Relaxed structures from a DFT study of CH3NCH2 adsorbed on Si-terminated ZrSi2(021) (axes c < a < b)

They can include metastable forms and reference structures, such as a clean host or a free molecule. Learned potentials proposed many of the starting structures, and made any amorphous part.

A slab (C2H5NSi36Zr18), relaxed in rev-vdW-DF2 with the first 30 atoms held:
62
Lattice="9.9472 0 0 -3.7619 9.2084 0 0 0 25" pbc="T T F"
Si 2.498 0.55 6
Si 4.559 3.619 6
Si 6.621 6.689 6
Si 7.399 1.712 6.352
Si -0.487 4.781 6.352
Si 1.575 7.851 6.352
Zr 9.669 0.187 7.045
Zr 1.783 3.256 7.045
Zr 3.845 6.326 7.045
Zr 4.782 1.242 7.301
Zr 6.844 4.311 7.301
Zr -1.041 7.381 7.301
Si -0.833 2.787 7.994
Si 1.229 5.856 7.994
Si 3.291 8.926 7.994
Si 2.007 0.879 8.345
Si 4.068 3.949 8.345
Si 6.13 7.018 8.345
Si 5.917 2.707 9.291
Si -1.969 5.777 9.291
Si 0.093 8.846 9.291
Si 8.756 0.8 9.642
Si 0.871 3.869 9.642
Si 2.932 6.939 9.642
Zr 3.141 2.345 10.335
Zr 5.202 5.414 10.335
Zr -2.683 8.484 10.335
Zr 6.14 0.33 10.591
Zr 8.202 3.4 10.591
Zr 0.316 6.469 10.591
Si 0.502 1.876 11.264
Si 2.576 4.946 11.295
Si 4.616 8.009 11.289
Si 5.393 3.048 11.662
Si -2.491 6.12 11.655
Si -0.402 9.195 11.655
Si 7.209 1.836 12.581
Si -0.658 4.901 12.574
Si 1.391 7.973 12.61
Si 2.26 2.959 12.941
Si 4.305 6.096 12.947
Si -3.622 9.037 13.041
Zr 6.58 4.487 13.643
Zr -1.278 7.517 13.63
Zr 4.582 1.409 13.71
Zr -0.417 2.511 13.771
Zr 1.659 5.56 13.868
Zr 3.702 8.652 13.884
Si 1.872 0.999 14.346
Si 3.819 3.946 14.607
Si 5.889 7.112 14.563
Si 7.074 2.005 14.917
Si -0.866 5.02 14.903
Si 1.162 8.088 14.955
N 3.741 2.419 15.741
C 2.415 1.801 16.033
H 1.711 2.537 16.469
H 2.563 0.993 16.77
H 5.399 3.175 16.834
C 4.475 2.604 17.009
H 4.743 1.624 17.437
H 3.851 3.157 17.735

A slab (C2H5NSi36Zr18), relaxed in rev-vdW-DF2 with the first 30 atoms held:
62
Lattice="9.9472 0 0 -3.7619 9.2084 0 0 0 25" pbc="T T F"
Si 2.498 0.55 6
Si 4.559 3.619 6
Si 6.621 6.689 6
Si 7.399 1.712 6.352
Si -0.487 4.781 6.352
Si 1.575 7.851 6.352
Zr 9.669 0.187 7.045
Zr 1.783 3.256 7.045
Zr 3.845 6.326 7.045
Zr 4.782 1.242 7.301
Zr 6.844 4.311 7.301
Zr -1.041 7.381 7.301
Si -0.833 2.787 7.994
Si 1.229 5.856 7.994
Si 3.291 8.926 7.994
Si 2.007 0.879 8.345
Si 4.068 3.949 8.345
Si 6.13 7.018 8.345
Si 5.917 2.707 9.291
Si -1.969 5.777 9.291
Si 0.093 8.846 9.291
Si 8.756 0.8 9.642
Si 0.871 3.869 9.642
Si 2.932 6.939 9.642
Zr 3.141 2.345 10.335
Zr 5.202 5.414 10.335
Zr -2.683 8.484 10.335
Zr 6.14 0.33 10.591
Zr 8.202 3.4 10.591
Zr 0.316 6.469 10.591
Si 0.505 1.875 11.275
Si 2.563 4.96 11.288
Si 4.64 8.032 11.275
Si 5.435 3.031 11.625
Si -2.467 6.123 11.644
Si -0.416 9.176 11.644
Si 7.253 1.81 12.585
Si -0.625 4.9 12.607
Si 1.413 7.933 12.608
Si 2.259 2.932 13.025
Si 4.325 6.008 13.025
Si -3.544 9.063 13.012
Zr 4.581 1.36 13.573
Zr 6.659 4.453 13.574
Zr -1.24 7.515 13.624
Zr -0.385 2.478 13.876
Zr 3.746 8.628 13.875
Zr 1.691 5.546 14.122
Si 4.053 3.958 14.369
Si 1.838 0.986 14.534
Si 5.968 7.134 14.533
Si 7.011 1.972 14.919
Si -0.929 5.014 14.933
Si 1.193 8.173 14.934
N 2.262 5.164 16.079
C 3.457 4.358 16.152
H 3.282 3.397 16.684
H 4.281 4.88 16.687
H 0.82 6.132 17.268
C 1.727 5.523 17.375
H 1.474 4.618 17.96
H 2.469 6.102 17.959

A slab (C2H5NSi36Zr18), relaxed in rev-vdW-DF2 with the first 30 atoms held:
62
Lattice="9.9472 0 0 -3.7619 9.2084 0 0 0 25" pbc="T T F"
Si 2.498 0.55 6
Si 4.559 3.619 6
Si 6.621 6.689 6
Si 7.399 1.712 6.352
Si -0.487 4.781 6.352
Si 1.575 7.851 6.352
Zr 9.669 0.187 7.045
Zr 1.783 3.256 7.045
Zr 3.845 6.326 7.045
Zr 4.782 1.242 7.301
Zr 6.844 4.311 7.301
Zr -1.041 7.381 7.301
Si -0.833 2.787 7.994
Si 1.229 5.856 7.994
Si 3.291 8.926 7.994
Si 2.007 0.879 8.345
Si 4.068 3.949 8.345
Si 6.13 7.018 8.345
Si 5.917 2.707 9.291
Si -1.969 5.777 9.291
Si 0.093 8.846 9.291
Si 8.756 0.8 9.642
Si 0.871 3.869 9.642
Si 2.932 6.939 9.642
Zr 3.141 2.345 10.335
Zr 5.202 5.414 10.335
Zr -2.683 8.484 10.335
Zr 6.14 0.33 10.591
Zr 8.202 3.4 10.591
Zr 0.316 6.469 10.591
Si 0.518 1.915 11.256
Si 2.585 4.971 11.294
Si 4.615 8.01 11.255
Si -2.461 6.088 11.64
Si -0.377 9.182 11.639
Si 5.41 3.064 11.678
Si 7.238 1.836 12.602
Si -0.635 4.852 12.586
Si 1.443 7.949 12.574
Si -3.592 9.085 12.809
Si 2.277 2.943 13.082
Si 4.309 6.007 13.065
Zr -1.192 7.474 13.552
Zr 4.582 1.394 13.664
Zr 6.637 4.477 13.689
Zr 3.736 8.65 13.794
Zr -0.391 2.396 13.903
Zr 1.678 5.553 13.87
Si 1.886 0.81 14.336
Si 6.161 7.395 14.515
Si 3.904 4.087 14.593
Si 6.99 1.961 14.943
Si -0.841 4.983 14.923
Si 1.226 8.09 14.918
N 0.564 0.918 15.626
C 6.1 8.814 15.968
H 5.071 9.031 16.322
H 1.347 2.636 16.593
H -3.313 8.366 16.828
C 0.862 1.683 16.857
H -0.073 1.897 17.399
H 1.54 1.118 17.522

A slab (C2H5NSi36Zr18), relaxed in rev-vdW-DF2 with the first 30 atoms held:
62
Lattice="9.9472 0 0 -3.7619 9.2084 0 0 0 25" pbc="T T F"
Si 2.498 0.55 6
Si 4.559 3.619 6
Si 6.621 6.689 6
Si 7.399 1.712 6.352
Si -0.487 4.781 6.352
Si 1.575 7.851 6.352
Zr 9.669 0.187 7.045
Zr 1.783 3.256 7.045
Zr 3.845 6.326 7.045
Zr 4.782 1.242 7.301
Zr 6.844 4.311 7.301
Zr -1.041 7.381 7.301
Si -0.833 2.787 7.994
Si 1.229 5.856 7.994
Si 3.291 8.926 7.994
Si 2.007 0.879 8.345
Si 4.068 3.949 8.345
Si 6.13 7.018 8.345
Si 5.917 2.707 9.291
Si -1.969 5.777 9.291
Si 0.093 8.846 9.291
Si 8.756 0.8 9.642
Si 0.871 3.869 9.642
Si 2.932 6.939 9.642
Zr 3.141 2.345 10.335
Zr 5.202 5.414 10.335
Zr -2.683 8.484 10.335
Zr 6.14 0.33 10.591
Zr 8.202 3.4 10.591
Zr 0.316 6.469 10.591
Si 0.492 1.871 11.255
Si 2.58 4.984 11.256
Si 4.647 8.04 11.294
Si 5.446 3.043 11.639
Si -0.399 9.158 11.64
Si -2.475 6.133 11.678
Si 7.267 1.81 12.574
Si -0.647 4.905 12.602
Si 1.426 7.921 12.586
Si 2.231 2.946 12.809
Si 4.339 6.013 13.081
Si -3.576 9.077 13.064
Zr 4.631 1.335 13.552
Zr 6.644 4.463 13.663
Zr -1.249 7.547 13.689
Zr -0.388 2.512 13.794
Zr 1.671 5.465 13.903
Zr 3.74 8.623 13.87
Si 3.948 3.881 14.335
Si 2.037 1.258 14.516
Si 5.966 7.157 14.593
Si 7.05 1.951 14.918
Si -0.896 5.031 14.943
Si 1.22 8.053 14.923
N 2.626 3.989 15.626
C 1.978 2.676 15.969
H 0.949 2.894 16.322
H 3.408 5.709 16.59
H 2.512 2.229 16.829
C 2.926 4.755 16.855
H 1.991 4.97 17.399
H 3.606 4.192 17.519

A slab (C2H5NSi36Zr18), relaxed in rev-vdW-DF2 with the first 30 atoms held:
62
Lattice="9.9472 0 0 -3.7619 9.2084 0 0 0 25" pbc="T T F"
Si 2.498 0.55 6
Si 4.559 3.619 6
Si 6.621 6.689 6
Si 7.399 1.712 6.352
Si -0.487 4.781 6.352
Si 1.575 7.851 6.352
Zr 9.669 0.187 7.045
Zr 1.783 3.256 7.045
Zr 3.845 6.326 7.045
Zr 4.782 1.242 7.301
Zr 6.844 4.311 7.301
Zr -1.041 7.381 7.301
Si -0.833 2.787 7.994
Si 1.229 5.856 7.994
Si 3.291 8.926 7.994
Si 2.007 0.879 8.345
Si 4.068 3.949 8.345
Si 6.13 7.018 8.345
Si 5.917 2.707 9.291
Si -1.969 5.777 9.291
Si 0.093 8.846 9.291
Si 8.756 0.8 9.642
Si 0.871 3.869 9.642
Si 2.932 6.939 9.642
Zr 3.141 2.345 10.335
Zr 5.202 5.414 10.335
Zr -2.683 8.484 10.335
Zr 6.14 0.33 10.591
Zr 8.202 3.4 10.591
Zr 0.316 6.469 10.591
Si 0.501 1.876 11.277
Si 2.571 4.955 11.263
Si 4.638 8.027 11.266
Si 5.426 3.034 11.649
Si -2.47 6.119 11.65
Si -0.417 9.177 11.65
Si 7.243 1.817 12.591
Si -0.627 4.893 12.622
Si 1.414 7.947 12.595
Si 2.249 2.921 12.98
Si 4.355 6.048 12.982
Si -3.555 9.078 12.979
Zr 4.565 1.347 13.625
Zr 6.634 4.47 13.621
Zr -1.25 7.517 13.624
Zr 3.75 8.635 13.842
Zr -0.385 2.488 13.862
Zr 1.71 5.543 13.934
Si 4.004 3.99 14.386
Si 1.848 0.968 14.494
Si 5.987 7.18 14.511
Si 7.026 1.949 14.933
Si 1.219 8.107 14.933
Si -0.922 5.067 14.954
N 3.007 4.707 15.738
H 1.515 3.187 15.896
C 1.694 4.268 15.998
H 4.484 6.093 16.38
C 3.631 5.534 16.788
H 1.25 4.703 16.901
H 2.896 6.257 17.172
H 3.974 4.881 17.606
